Relaxed structures from a DFT study of an adatom of W on free-standing monolayer WS2 (2H) under 2% biaxial compression

They can include metastable forms and reference structures, such as a clean host or a free molecule. Learned potentials proposed many of the starting structures, and made any amorphous part.

A slab (S72W37, charge +1, net moment 3 μB), relaxed in r2SCAN+rVV10:
109
Lattice="18.6395 0 0 -9.3197 16.1423 0 0 0 19" pbc="T T F"
S 3.111 1.808 7.228
S 6.215 1.802 7.22
S 9.321 1.8 7.214
S 12.427 1.802 7.224
S 15.531 1.807 7.235
S 4.66 4.492 7.237
S 7.768 4.497 7.226
S 10.874 4.497 7.228
S 13.982 4.49 7.241
S -3.105 7.169 7.249
S 3.106 7.17 7.246
S 6.217 7.186 7.244
S 9.321 7.19 7.245
S 12.423 7.185 7.245
S -4.665 9.864 7.25
S -1.555 9.853 7.242
S 1.554 9.854 7.241
S 4.665 9.865 7.249
S -3.113 12.548 7.236
S 0 12.544 7.226
S 3.112 12.548 7.236
S -4.654 15.239 7.229
S -1.55 15.241 7.214
S 1.551 15.241 7.215
S 4.654 15.24 7.232
S -0.001 1.766 7.29
S -1.549 4.468 7.266
S 1.549 4.471 7.262
S 0 7.155 7.257
S 7.776 9.88 7.266
S 10.865 9.88 7.266
S -6.227 12.558 7.268
S 6.226 12.558 7.268
S 9.32 12.57 7.29
S -7.768 15.243 7.28
S 7.766 15.243 7.282
W 3.137 0.032 8.816
W 6.227 0.004 8.802
W 9.32 0.002 8.798
W 12.412 0.003 8.805
W 15.502 0.028 8.823
W 1.588 2.663 8.845
W 4.671 2.695 8.821
W 7.771 2.697 8.804
W 10.869 2.696 8.805
W 13.971 2.694 8.825
W 0.001 5.364 8.849
W 3.111 5.379 8.832
W 6.218 5.385 8.82
W 9.32 5.387 8.818
W 12.422 5.385 8.823
W 15.53 5.378 8.836
W -4.659 8.069 8.833
W -1.553 8.064 8.834
W 1.553 8.064 8.833
W 4.66 8.069 8.831
W 7.768 8.076 8.837
W 10.872 8.076 8.838
W -6.21 10.76 8.846
W -3.104 10.758 8.827
W 0 10.757 8.821
W 3.104 10.758 8.827
W 6.209 10.759 8.846
W -4.655 13.452 8.83
W -1.55 13.451 8.809
W 1.55 13.451 8.809
W 4.654 13.452 8.832
W 9.32 16.115 8.847
W 17.055 2.662 8.853
W 9.32 10.77 8.867
W -7.758 13.455 8.882
W 7.756 13.453 8.882
S 3.14 1.797 10.426
S 6.232 1.794 10.393
S 9.32 1.794 10.387
S 12.407 1.794 10.396
S 15.5 1.796 10.431
S -1.566 4.477 10.427
S 1.569 4.476 10.424
S 4.673 4.486 10.409
S 7.771 4.482 10.4
S 10.868 4.482 10.401
S 13.967 4.486 10.413
S -3.107 7.172 10.42
S 0.001 7.169 10.422
S 3.108 7.171 10.418
S 6.214 7.171 10.415
S 9.32 7.169 10.417
S 12.426 7.171 10.416
S -4.648 9.859 10.421
S -1.549 9.864 10.413
S 1.549 9.864 10.412
S 4.648 9.858 10.42
S 7.759 9.859 10.435
S 10.88 9.859 10.436
S -6.182 12.542 10.437
S 6.181 12.54 10.437
S -3.093 12.558 10.406
S -0.001 12.557 10.397
S 3.092 12.556 10.407
S -1.544 15.248 10.388
S 1.542 15.248 10.389
S -4.624 15.256 10.399
S 4.622 15.253 10.403
S 0.004 1.789 10.5
S 9.32 12.563 10.463
S -7.631 15.247 10.492
S 7.625 15.24 10.495
W 9.317 16.037 11.786

A slab (S72W37, charge +1, net moment 1 μB), relaxed in r2SCAN+rVV10:
109
Lattice="18.6395 0 0 -9.3197 16.1423 0 0 0 19" pbc="T T F"
S 0.001 1.816 7.199
S 3.115 1.798 7.208
S 6.215 1.793 7.227
S 9.32 1.793 7.226
S 12.425 1.793 7.226
S 15.525 1.798 7.207
S -1.554 4.493 7.226
S 1.555 4.493 7.227
S 4.661 4.484 7.227
S 7.767 4.484 7.224
S 10.873 4.484 7.224
S 13.979 4.484 7.226
S -3.106 7.177 7.229
S 0 7.173 7.234
S 3.106 7.177 7.229
S 6.213 7.174 7.226
S 9.32 7.173 7.224
S 12.427 7.174 7.226
S -4.657 9.863 7.229
S -1.552 9.865 7.233
S 1.553 9.865 7.233
S 4.657 9.863 7.229
S 7.766 9.863 7.226
S 10.874 9.863 7.226
S -6.206 12.549 7.227
S 6.206 12.549 7.227
S 9.32 12.545 7.207
S -3.107 12.555 7.234
S 0 12.554 7.233
S 3.107 12.555 7.234
S -7.746 15.234 7.2
S -4.651 15.242 7.227
S -1.551 15.243 7.229
S 1.551 15.243 7.229
S 4.651 15.241 7.226
S 7.747 15.233 7.199
W 0 -0.001 8.718
W 3.111 0.02 8.805
W 6.218 0.001 8.812
W 9.32 0 8.814
W 12.423 0.001 8.812
W 15.529 0.02 8.804
W 1.573 2.683 8.805
W 4.661 2.69 8.813
W 7.768 2.692 8.811
W 10.872 2.692 8.811
W 13.98 2.69 8.812
W 17.067 2.683 8.804
W 0 5.377 8.817
W 3.11 5.383 8.812
W 6.216 5.38 8.811
W 9.32 5.38 8.81
W 12.424 5.38 8.811
W 15.53 5.383 8.812
W -4.66 8.07 8.814
W -1.554 8.071 8.817
W 1.554 8.071 8.818
W 4.661 8.07 8.814
W 7.768 8.069 8.811
W 10.872 8.069 8.811
W -3.107 10.76 8.818
W 0 10.761 8.819
W 3.107 10.76 8.818
W 6.213 10.757 8.812
W 9.32 10.76 8.813
W 12.427 10.757 8.812
W 7.783 13.438 8.804
W 10.857 13.438 8.804
W -4.663 13.453 8.817
W -1.553 13.452 8.818
W 1.553 13.452 8.817
W 4.663 13.453 8.816
S -0.001 1.785 10.386
S 3.108 1.794 10.4
S 6.217 1.795 10.397
S 9.32 1.796 10.397
S 12.424 1.795 10.396
S 15.532 1.794 10.399
S -1.56 4.482 10.395
S 1.56 4.482 10.395
S 4.663 4.485 10.397
S 7.768 4.484 10.397
S 10.872 4.484 10.396
S 13.977 4.485 10.396
S -3.109 7.174 10.4
S 0 7.172 10.402
S 3.109 7.174 10.401
S 6.216 7.173 10.397
S 9.32 7.172 10.397
S 12.425 7.172 10.397
S -4.661 9.862 10.401
S -1.553 9.864 10.404
S 1.554 9.864 10.404
S 4.661 9.862 10.401
S 7.767 9.86 10.397
S 10.873 9.86 10.397
S -6.217 12.549 10.395
S 6.218 12.55 10.395
S -3.108 12.556 10.402
S 0 12.555 10.404
S 3.109 12.556 10.402
S 9.32 12.553 10.4
S -7.774 15.249 10.386
S -1.552 15.247 10.401
S 1.553 15.247 10.4
S 7.773 15.249 10.386
S -4.657 15.251 10.395
S 4.658 15.252 10.395
W 0 0 11.801

A slab (S72W37, charge +2, net moment 4 μB), relaxed in HSE06:
109
Lattice="18.5744 0 0 -9.2872 16.0859 0 0 0 19" pbc="T T F"
S 9.293 1.79 7.141
S 7.745 4.472 7.139
S 10.842 4.471 7.145
S 3.095 7.146 7.15
S 6.196 7.153 7.143
S 9.292 7.154 7.146
S 1.547 9.826 7.147
S 4.648 9.832 7.148
S -0.003 12.511 7.145
S -1.55 15.193 7.147
S 1.552 15.194 7.146
S 0 1.773 7.236
S 3.097 1.789 7.176
S 6.192 1.79 7.152
S 12.393 1.791 7.158
S 15.488 1.789 7.19
S -1.548 4.446 7.193
S 1.548 4.453 7.182
S 4.645 4.468 7.153
S 13.937 4.464 7.166
S -3.096 7.143 7.161
S -0.002 7.133 7.164
S 12.385 7.151 7.153
S -4.649 9.834 7.16
S -1.553 9.827 7.153
S 7.747 9.837 7.16
S 10.833 9.838 7.167
S -6.211 12.522 7.192
S -3.11 12.517 7.163
S 3.103 12.515 7.151
S 6.204 12.517 7.174
S 9.292 12.519 7.192
S -7.751 15.199 7.234
S -4.655 15.2 7.18
S 4.655 15.2 7.173
S 7.754 15.2 7.226
W 6.202 0.006 8.739
W 9.289 0.003 8.724
W 12.377 0.002 8.739
W 4.659 2.689 8.747
W 7.747 2.686 8.724
W 10.835 2.685 8.728
W 3.106 5.367 8.741
W 6.2 5.366 8.725
W 9.291 5.364 8.724
W 12.382 5.364 8.735
W -4.644 8.043 8.738
W -1.549 8.041 8.739
W 1.549 8.041 8.733
W 4.647 8.043 8.726
W 7.742 8.041 8.73
W 10.836 8.041 8.736
W -3.097 10.724 8.738
W -0.001 10.723 8.727
W 3.095 10.722 8.727
W 6.19 10.717 8.741
W -1.548 13.407 8.731
W 1.546 13.405 8.726
W 4.642 13.404 8.747
W -0.001 -0.001 8.804
W 3.114 0.031 8.78
W 15.462 0.009 8.78
W 1.584 2.679 8.782
W 13.925 2.685 8.758
W 17.006 2.674 8.797
W 0.003 5.356 8.762
W 15.474 5.364 8.754
W 9.287 10.717 8.76
W 12.383 10.719 8.753
W -4.647 13.41 8.76
W 7.738 13.387 8.783
W 10.821 13.391 8.797
S 6.217 1.796 10.317
S 9.289 1.789 10.306
S 12.363 1.789 10.322
S -1.56 4.495 10.349
S 1.572 4.497 10.34
S 4.664 4.485 10.318
S 7.747 4.472 10.305
S 10.83 4.47 10.31
S 13.917 4.48 10.331
S 6.194 7.149 10.308
S 9.287 7.144 10.311
S 12.381 7.148 10.318
S -3.098 7.159 10.324
S 0.004 7.16 10.324
S 3.103 7.16 10.314
S -4.636 9.824 10.324
S -1.544 9.833 10.314
S 1.547 9.832 10.309
S 4.636 9.823 10.312
S 7.73 9.812 10.324
S 10.839 9.813 10.331
S -6.172 12.488 10.348
S -3.084 12.51 10.322
S 0.001 12.51 10.308
S 3.084 12.505 10.313
S 6.165 12.484 10.337
S -4.605 15.198 10.338
S -1.535 15.193 10.311
S 1.537 15.19 10.31
S 4.606 15.184 10.336
S 3.143 1.812 10.358
S 15.443 1.793 10.364
S 0.024 1.864 10.41
S 9.276 12.479 10.365
S 7.657 15.148 10.393
S -7.656 15.175 10.408
W 0.038 0.02 11.861

A slab (S72W37, charge +2, net moment 2 μB), relaxed in HSE06:
109
Lattice="18.5744 0 0 -9.2872 16.0859 0 0 0 19" pbc="T T F"
S -0.003 1.79 7.211
S 3.101 1.791 7.181
S 6.192 1.788 7.178
S 9.29 1.789 7.173
S 12.388 1.791 7.186
S 15.48 1.791 7.2
S -1.549 4.46 7.209
S 1.546 4.464 7.198
S 4.644 4.469 7.179
S 7.742 4.471 7.171
S 10.839 4.471 7.177
S 13.934 4.468 7.193
S -3.096 7.146 7.192
S -0.002 7.14 7.193
S 3.095 7.149 7.18
S 6.195 7.152 7.176
S 9.291 7.153 7.179
S 12.385 7.151 7.185
S -4.647 9.832 7.192
S -1.551 9.828 7.186
S 1.548 9.829 7.182
S 4.647 9.831 7.182
S 7.745 9.834 7.19
S 10.835 9.834 7.196
S -6.2 12.514 7.211
S -3.105 12.513 7.192
S -0.001 12.511 7.18
S 3.103 12.515 7.186
S 6.201 12.511 7.202
S 9.291 12.511 7.205
S -7.737 15.186 7.211
S -4.648 15.193 7.197
S -1.549 15.191 7.178
S 1.55 15.193 7.179
S 4.648 15.199 7.199
S 7.729 15.185 7.21
W 9.284 16.083 8.749
W 3.103 0.032 8.78
W 6.198 0.004 8.763
W 9.287 0.002 8.757
W 12.376 0.004 8.768
W 15.467 0.022 8.791
W 1.578 2.67 8.783
W 4.652 2.686 8.768
W 7.743 2.685 8.754
W 10.833 2.684 8.759
W 13.926 2.685 8.781
W 17.009 2.675 8.803
W 0 5.357 8.784
W 3.102 5.365 8.766
W 6.197 5.364 8.756
W 9.288 5.363 8.756
W 12.38 5.363 8.766
W 15.475 5.364 8.779
W -4.644 8.042 8.771
W -1.548 8.042 8.771
W 1.55 8.042 8.765
W 4.646 8.041 8.76
W 7.741 8.04 8.763
W 10.835 8.04 8.768
W -3.096 10.724 8.771
W 0 10.724 8.763
W 3.097 10.723 8.763
W 6.191 10.716 8.772
W 9.288 10.717 8.785
W 12.383 10.719 8.781
W -4.647 13.407 8.783
W -1.548 13.407 8.763
W 1.548 13.406 8.761
W 4.646 13.406 8.778
W 7.75 13.385 8.797
W 10.824 13.392 8.806
S 6.207 1.793 10.342
S 9.286 1.79 10.338
S 4.656 4.478 10.344
S 7.743 4.469 10.337
S 10.83 4.469 10.342
S 6.193 7.146 10.34
S 9.286 7.143 10.344
S 12.381 7.147 10.35
S 3.1 7.153 10.345
S -1.544 9.832 10.349
S 1.548 9.831 10.344
S 4.638 9.822 10.346
S 0.001 12.512 10.342
S 3.089 12.508 10.347
S -1.541 15.195 10.342
S 1.539 15.192 10.343
S 0.017 1.808 10.384
S 3.123 1.803 10.368
S 12.367 1.79 10.35
S 15.456 1.799 10.379
S -1.556 4.485 10.369
S 1.564 4.479 10.355
S 13.92 4.478 10.357
S -3.097 7.156 10.355
S 0.004 7.155 10.353
S -4.637 9.825 10.355
S 7.734 9.814 10.355
S 10.839 9.815 10.36
S -6.178 12.495 10.37
S -3.088 12.512 10.352
S 6.177 12.49 10.361
S 9.287 12.486 10.383
S -7.705 15.197 10.384
S -4.624 15.202 10.353
S 4.618 15.192 10.357
S 7.704 15.177 10.373
W 0.005 -0.001 11.829

A slab (S72W37, charge +2), relaxed in HSE06:
109
Lattice="18.5744 0 0 -9.2872 16.0859 0 0 0 19" pbc="T T F"
S 0.017 1.777 7.242
S 3.099 1.787 7.248
S 6.192 1.787 7.236
S 9.286 1.787 7.236
S 12.379 1.787 7.248
S 15.461 1.777 7.242
S -1.548 4.488 7.242
S 1.551 4.47 7.239
S 4.642 4.468 7.238
S 7.739 4.468 7.231
S 10.836 4.469 7.238
S 13.927 4.47 7.239
S 3.096 7.148 7.238
S 6.191 7.149 7.229
S 9.287 7.149 7.229
S 12.383 7.148 7.238
S -3.098 7.152 7.248
S 0.002 7.152 7.248
S -4.644 9.83 7.236
S -1.548 9.826 7.242
S 1.548 9.83 7.236
S 4.644 9.83 7.231
S 7.739 9.83 7.229
S 10.835 9.83 7.232
S -6.191 12.51 7.236
S -3.096 12.511 7.237
S 0 12.511 7.237
S 3.095 12.51 7.236
S 6.192 12.512 7.238
S 9.286 12.512 7.238
S -7.738 15.189 7.248
S -4.647 15.194 7.242
S -1.548 15.192 7.237
S 1.551 15.194 7.242
S 4.641 15.189 7.248
S 7.739 15.188 7.239
W 3.096 -0.001 8.829
W 6.192 0 8.819
W 9.286 0.001 8.819
W 12.382 -0.001 8.829
W -1.548 2.681 8.777
W 1.561 2.698 8.834
W 4.65 2.683 8.822
W 7.739 2.683 8.816
W 10.828 2.683 8.822
W 13.917 2.699 8.834
W 0.022 5.364 8.834
W 3.1 5.364 8.826
W 6.194 5.364 8.814
W 9.285 5.364 8.814
W 12.378 5.364 8.826
W 15.456 5.364 8.834
W -1.548 8.043 8.829
W 1.553 8.047 8.822
W 4.647 8.043 8.814
W 7.739 8.043 8.81
W 10.831 8.043 8.814
W 13.925 8.047 8.822
W -3.097 10.724 8.819
W 0.001 10.724 8.819
W 3.097 10.723 8.816
W 6.192 10.72 8.814
W 9.286 10.72 8.814
W 12.381 10.723 8.816
W -4.644 13.403 8.819
W -1.548 13.405 8.818
W 1.548 13.403 8.819
W 4.642 13.397 8.822
W 7.739 13.399 8.826
W 10.836 13.397 8.822
W 6.2 16.065 8.834
W 9.278 16.065 8.834
S 0.014 1.779 10.385
S 3.116 1.787 10.409
S 6.198 1.787 10.401
S 9.28 1.787 10.401
S 12.362 1.787 10.409
S 15.464 1.778 10.385
S -1.548 4.485 10.385
S 1.565 4.478 10.419
S 4.655 4.472 10.401
S 7.739 4.471 10.396
S 10.823 4.472 10.401
S 13.913 4.478 10.42
S -3.106 7.167 10.409
S 0.01 7.167 10.409
S 3.105 7.157 10.401
S 6.195 7.151 10.394
S 9.283 7.151 10.394
S 12.373 7.157 10.401
S -4.647 9.836 10.401
S -1.548 9.837 10.403
S 1.551 9.836 10.401
S 4.646 9.828 10.396
S 7.739 9.826 10.394
S 10.832 9.828 10.396
S -6.189 12.505 10.401
S -3.095 12.511 10.4
S -0.001 12.511 10.4
S 3.092 12.505 10.401
S 6.189 12.498 10.401
S 9.29 12.498 10.401
S -7.729 15.174 10.409
S -4.638 15.189 10.403
S -1.548 15.191 10.4
S 1.542 15.189 10.403
S 4.633 15.174 10.409
S 7.739 15.172 10.419
W -1.548 2.68 11.771

A slab (S72W37, charge +1, net moment 5 μB), relaxed in HSE06:
109
Lattice="18.5744 0 0 -9.2872 16.0859 0 0 0 19" pbc="T T F"
S 3.089 1.784 7.207
S 6.185 1.789 7.176
S 9.288 1.79 7.163
S 12.39 1.789 7.176
S 15.486 1.784 7.207
S -1.547 4.454 7.195
S 1.547 4.453 7.195
S 4.641 4.462 7.176
S 7.738 4.469 7.162
S 10.836 4.469 7.162
S 13.934 4.463 7.176
S -3.096 7.146 7.166
S 0 7.139 7.172
S 3.096 7.146 7.166
S 6.193 7.15 7.163
S 12.382 7.15 7.163
S 9.287 7.152 7.162
S -4.648 9.834 7.166
S -1.549 9.83 7.161
S 1.55 9.83 7.161
S 4.648 9.834 7.166
S 7.744 9.837 7.176
S 10.831 9.837 7.176
S -6.204 12.521 7.195
S -3.105 12.518 7.172
S 0 12.514 7.161
S 3.106 12.518 7.172
S 6.205 12.521 7.194
S 9.288 12.52 7.207
S -4.657 15.2 7.195
S -1.551 15.196 7.166
S 1.553 15.196 7.166
S 4.659 15.2 7.195
S 0 1.761 7.267
S -7.764 15.207 7.267
S 7.765 15.208 7.267
W 9.288 0.002 8.744
W 7.742 2.684 8.746
W 10.833 2.684 8.746
W 6.195 5.364 8.746
W 9.287 5.363 8.742
W 12.38 5.364 8.747
W -4.645 8.044 8.744
W -1.548 8.045 8.745
W 1.549 8.045 8.745
W 4.645 8.043 8.744
W 7.74 8.041 8.747
W 10.835 8.041 8.747
W -3.095 10.724 8.745
W 0 10.725 8.74
W 3.096 10.724 8.745
W -1.547 13.406 8.745
W 1.547 13.406 8.745
W 3.113 0.012 8.802
W 6.198 0.003 8.758
W 12.377 0.003 8.758
W 15.462 0.013 8.802
W 1.567 2.69 8.803
W 4.65 2.685 8.771
W 13.925 2.686 8.771
W 17.007 2.691 8.802
W -3.101 5.368 8.758
W 0 5.364 8.769
W 3.101 5.368 8.758
W -6.19 10.719 8.758
W 6.19 10.719 8.758
W 9.287 10.718 8.771
W -4.643 13.406 8.769
W 4.644 13.406 8.769
W 7.742 13.385 8.801
W 10.833 13.385 8.802
W 0.001 0.002 8.868
S 6.209 1.792 10.338
S 9.288 1.789 10.326
S 12.366 1.792 10.339
S 4.655 4.482 10.339
S 7.744 4.472 10.325
S 10.831 4.472 10.325
S 13.919 4.483 10.339
S 6.192 7.15 10.326
S 9.287 7.145 10.325
S -3.098 7.161 10.329
S 0 7.164 10.332
S 3.099 7.161 10.329
S 12.383 7.15 10.326
S -4.636 9.824 10.329
S -1.545 9.833 10.323
S 1.546 9.833 10.323
S 4.636 9.824 10.329
S 7.734 9.815 10.339
S 10.841 9.815 10.339
S -3.084 12.506 10.332
S 0 12.509 10.323
S 3.085 12.506 10.332
S -1.537 15.191 10.329
S 1.538 15.191 10.329
S 3.123 1.803 10.377
S 15.452 1.804 10.377
S 0 1.913 10.439
S -1.562 4.504 10.356
S 1.562 4.504 10.356
S -6.169 12.483 10.356
S 6.17 12.484 10.356
S 9.287 12.481 10.377
S -7.635 15.133 10.44
S 7.638 15.134 10.44
S -4.606 15.188 10.357
S 4.608 15.188 10.356
W 0.004 0.012 11.839

A slab (S72W37, net moment 6 μB), relaxed in HSE06:
109
Lattice="18.5744 0 0 -9.2872 16.0859 0 0 0 19" pbc="T T F"
S 3.089 1.783 7.111
S 6.186 1.787 7.089
S 9.287 1.787 7.081
S 12.388 1.787 7.089
S 15.485 1.783 7.111
S -1.547 4.455 7.102
S 1.547 4.455 7.102
S 4.641 4.464 7.089
S 7.738 4.467 7.08
S 10.836 4.467 7.08
S 13.934 4.464 7.089
S -3.095 7.146 7.084
S 0 7.141 7.087
S 3.095 7.146 7.084
S 6.192 7.149 7.081
S 12.383 7.149 7.081
S 9.287 7.15 7.08
S -4.646 9.832 7.084
S -1.549 9.829 7.081
S 1.549 9.829 7.081
S 4.647 9.832 7.084
S 7.742 9.835 7.089
S 10.833 9.835 7.089
S -6.202 12.518 7.102
S -3.103 12.515 7.087
S 0 12.512 7.081
S 3.103 12.515 7.087
S 6.202 12.518 7.102
S 9.287 12.519 7.111
S -4.655 15.198 7.102
S -1.551 15.193 7.084
S 1.551 15.193 7.084
S 4.655 15.198 7.102
S 0 1.764 7.153
S -7.759 15.204 7.153
S 7.759 15.204 7.153
W 3.105 0.005 8.7
W 6.195 0.001 8.671
W 9.287 0 8.662
W 12.38 0.001 8.671
W 15.47 0.005 8.7
W 1.557 2.686 8.7
W 4.648 2.683 8.677
W 7.741 2.681 8.662
W 10.834 2.681 8.662
W 13.926 2.683 8.676
W 17.018 2.686 8.7
W -3.098 5.364 8.671
W 0 5.361 8.678
W 3.098 5.364 8.671
W 6.193 5.363 8.662
W 9.287 5.362 8.659
W 12.382 5.363 8.662
W -4.644 8.043 8.662
W -1.548 8.043 8.663
W 1.548 8.043 8.663
W 4.644 8.043 8.662
W 7.739 8.041 8.662
W 10.835 8.041 8.662
W -6.19 10.72 8.671
W -3.095 10.723 8.663
W 0 10.724 8.66
W 3.096 10.723 8.663
W 6.191 10.72 8.671
W 9.287 10.719 8.677
W -4.644 13.405 8.678
W -1.547 13.405 8.663
W 1.548 13.405 8.663
W 4.644 13.405 8.678
W 7.74 13.395 8.7
W 10.835 13.395 8.7
W 0 0 8.75
S 9.287 1.788 10.242
S 7.742 4.47 10.241
S 10.833 4.47 10.241
S 6.192 7.149 10.242
S 9.287 7.146 10.241
S 12.383 7.149 10.242
S -3.097 7.155 10.245
S 0 7.156 10.247
S 3.097 7.155 10.245
S -4.639 9.826 10.245
S -1.546 9.831 10.241
S 1.547 9.831 10.242
S 4.639 9.826 10.245
S -3.089 12.507 10.247
S 0 12.509 10.241
S 3.09 12.507 10.247
S -1.542 15.19 10.245
S 1.542 15.19 10.245
S 3.115 1.798 10.277
S 6.202 1.79 10.25
S 12.373 1.79 10.25
S 15.46 1.798 10.277
S 0 1.863 10.34
S -1.555 4.489 10.264
S 1.556 4.489 10.264
S 4.651 4.475 10.25
S 13.924 4.475 10.25
S 7.737 9.82 10.25
S 10.838 9.82 10.25
S -6.177 12.494 10.264
S 6.178 12.494 10.264
S 9.287 12.49 10.277
S -7.674 15.154 10.34
S -4.622 15.188 10.264
S 4.622 15.188 10.264
S 7.674 15.154 10.34
W 0 0 11.92

A slab (S72W37, charge -1, net moment 5 μB), relaxed in r2SCAN+rVV10:
109
Lattice="18.6395 0 0 -9.3197 16.1423 0 0 0 19" pbc="T T F"
S 3.094 1.786 7.235
S 6.199 1.793 7.208
S 9.314 1.791 7.191
S 12.428 1.79 7.188
S 15.529 1.793 7.185
S -1.549 4.478 7.192
S 1.554 4.465 7.217
S 4.652 4.473 7.21
S 7.758 4.48 7.194
S 10.868 4.481 7.182
S 13.979 4.479 7.182
S -3.103 7.175 7.178
S 0.005 7.166 7.194
S 3.107 7.168 7.2
S 6.208 7.171 7.195
S 9.313 7.173 7.185
S 12.423 7.174 7.178
S -4.658 9.866 7.179
S -1.549 9.866 7.184
S 1.558 9.864 7.192
S 4.662 9.867 7.197
S 7.765 9.869 7.195
S 10.866 9.869 7.187
S -6.218 12.561 7.196
S -3.11 12.561 7.192
S 0.003 12.556 7.19
S 3.119 12.56 7.2
S 6.225 12.565 7.208
S 9.317 12.556 7.199
S -1.558 15.247 7.196
S 1.556 15.243 7.191
S 4.672 15.246 7.201
S -4.674 15.253 7.215
S 0.004 1.769 7.253
S -7.782 15.258 7.255
S 7.799 15.263 7.251
W 12.426 0 8.775
W 15.536 0.03 8.788
W 1.551 2.69 8.825
W 4.657 2.688 8.804
W 7.765 2.689 8.781
W 10.871 2.69 8.77
W 13.978 2.69 8.775
W 17.056 2.684 8.781
W -0.001 5.377 8.787
W 3.105 5.382 8.793
W 6.211 5.38 8.784
W 9.318 5.38 8.77
W 12.423 5.38 8.763
W 15.528 5.385 8.765
W -4.659 8.07 8.761
W -1.553 8.071 8.768
W 1.553 8.072 8.78
W 4.659 8.073 8.782
W 7.765 8.07 8.776
W 10.871 8.069 8.766
W -6.21 10.754 8.769
W -3.105 10.76 8.768
W 0.002 10.761 8.774
W 3.108 10.762 8.781
W 6.213 10.762 8.783
W 9.319 10.761 8.783
W -1.551 13.45 8.777
W 7.79 13.446 8.799
W 10.862 13.432 8.791
W -4.66 13.45 8.787
W 1.555 13.452 8.778
W 4.672 13.458 8.788
W -6.21 16.139 8.824
W -3.103 16.14 8.79
W 0.002 16.14 8.776
W 0.01 0.002 8.852
S -3.11 7.177 10.35
S 12.427 7.173 10.347
S 3.11 1.795 10.409
S 6.221 1.792 10.377
S 9.323 1.793 10.36
S 12.422 1.796 10.358
S 15.521 1.803 10.387
S -1.573 4.493 10.361
S 1.552 4.504 10.389
S 4.663 4.489 10.379
S 7.77 4.485 10.362
S 10.874 4.485 10.352
S 13.974 4.489 10.352
S -0.006 7.178 10.361
S 3.106 7.182 10.37
S 6.215 7.176 10.365
S 9.322 7.172 10.355
S -4.656 9.858 10.351
S -1.554 9.863 10.354
S 1.551 9.867 10.364
S 4.659 9.866 10.368
S 7.767 9.859 10.365
S 10.877 9.856 10.356
S -6.206 12.531 10.365
S -3.102 12.547 10.361
S 9.322 12.542 10.393
S 0.002 12.552 10.361
S 3.11 12.558 10.364
S 6.219 12.55 10.376
S -4.636 15.232 10.386
S -1.544 15.24 10.366
S 1.555 15.245 10.362
S 4.658 15.258 10.368
S -0.038 1.893 10.508
S -7.674 15.161 10.51
S 7.722 15.233 10.519
W 0.027 0.011 11.822

A slab (S72W37, charge -1, net moment 3 μB), relaxed in r2SCAN+rVV10:
109
Lattice="18.6395 0 0 -9.3197 16.1423 0 0 0 19" pbc="T T F"
S -3.101 7.176 7.248
S 12.421 7.171 7.249
S -4.655 9.867 7.248
S 6.187 1.792 7.305
S 9.308 1.79 7.277
S 12.428 1.789 7.277
S 15.533 1.792 7.29
S 1.552 4.45 7.322
S -1.544 4.477 7.278
S 4.646 4.462 7.306
S 7.751 4.475 7.279
S 10.863 4.477 7.261
S 13.976 4.475 7.26
S 0.01 7.164 7.273
S 3.107 7.166 7.284
S 6.205 7.165 7.279
S 9.308 7.169 7.262
S -1.544 9.869 7.258
S 1.563 9.866 7.273
S 4.666 9.869 7.281
S 7.764 9.867 7.279
S 10.864 9.865 7.261
S -6.215 12.565 7.278
S -3.11 12.567 7.272
S 0.008 12.561 7.271
S 3.125 12.564 7.286
S 6.235 12.574 7.302
S 9.319 12.555 7.291
S -1.56 15.249 7.281
S 1.561 15.247 7.278
S -4.69 15.26 7.32
S 4.688 15.253 7.301
S 0 1.764 7.37
S 3.079 1.777 7.355
S -7.792 15.259 7.371
S 7.822 15.277 7.367
W 12.42 5.381 8.838
W 15.524 5.391 8.84
W -4.66 8.07 8.829
W -1.552 8.074 8.841
W 10.871 8.065 8.839
W 12.432 10.748 8.84
W -3.102 10.76 8.841
W 12.429 0.001 8.867
W 15.543 0.04 8.893
W 1.543 2.682 8.947
W 4.649 2.683 8.912
W 7.761 2.687 8.87
W 10.868 2.69 8.854
W 13.973 2.696 8.865
W 17.046 2.7 8.884
W -0.004 5.383 8.877
W 3.106 5.386 8.884
W 6.208 5.376 8.872
W 9.315 5.377 8.85
W 1.554 8.075 8.86
W 4.66 8.073 8.865
W 7.764 8.066 8.856
W 0.004 10.763 8.851
W 3.111 10.765 8.864
W 6.216 10.763 8.869
W 9.322 10.752 8.867
W -4.659 13.446 8.876
W -1.549 13.45 8.858
W 7.806 13.44 8.894
W 10.862 13.411 8.885
W 1.559 13.453 8.862
W 4.674 13.459 8.882
W -6.223 16.136 8.947
W -3.102 16.138 8.882
W 0.002 16.14 8.862
W 0.038 0.022 8.982
S 9.323 1.793 10.446
S 12.417 1.8 10.446
S -1.587 4.521 10.448
S 7.771 4.485 10.448
S 10.873 4.488 10.431
S 13.969 4.5 10.431
S -3.113 7.184 10.421
S -0.008 7.189 10.443
S 6.215 7.175 10.448
S 9.324 7.171 10.432
S 12.428 7.174 10.419
S 10.883 9.846 10.432
S -4.654 9.853 10.421
S -1.553 9.864 10.428
S 1.552 9.869 10.443
S 7.769 9.852 10.448
S -6.196 12.506 10.448
S -3.097 12.54 10.442
S 0.004 12.551 10.442
S 1.556 15.244 10.449
S 3.105 1.792 10.536
S 6.223 1.788 10.472
S 15.507 1.815 10.486
S 1.554 4.522 10.482
S 4.662 4.494 10.474
S 3.105 7.19 10.455
S 4.66 9.866 10.451
S 6.223 12.549 10.464
S 9.327 12.522 10.487
S 3.11 12.557 10.452
S -4.624 15.225 10.481
S -1.54 15.236 10.452
S 4.66 15.257 10.462
S 7.74 15.23 10.611
S -0.074 2.029 10.694
S -7.596 15.063 10.694
W 0.144 0.081 11.752
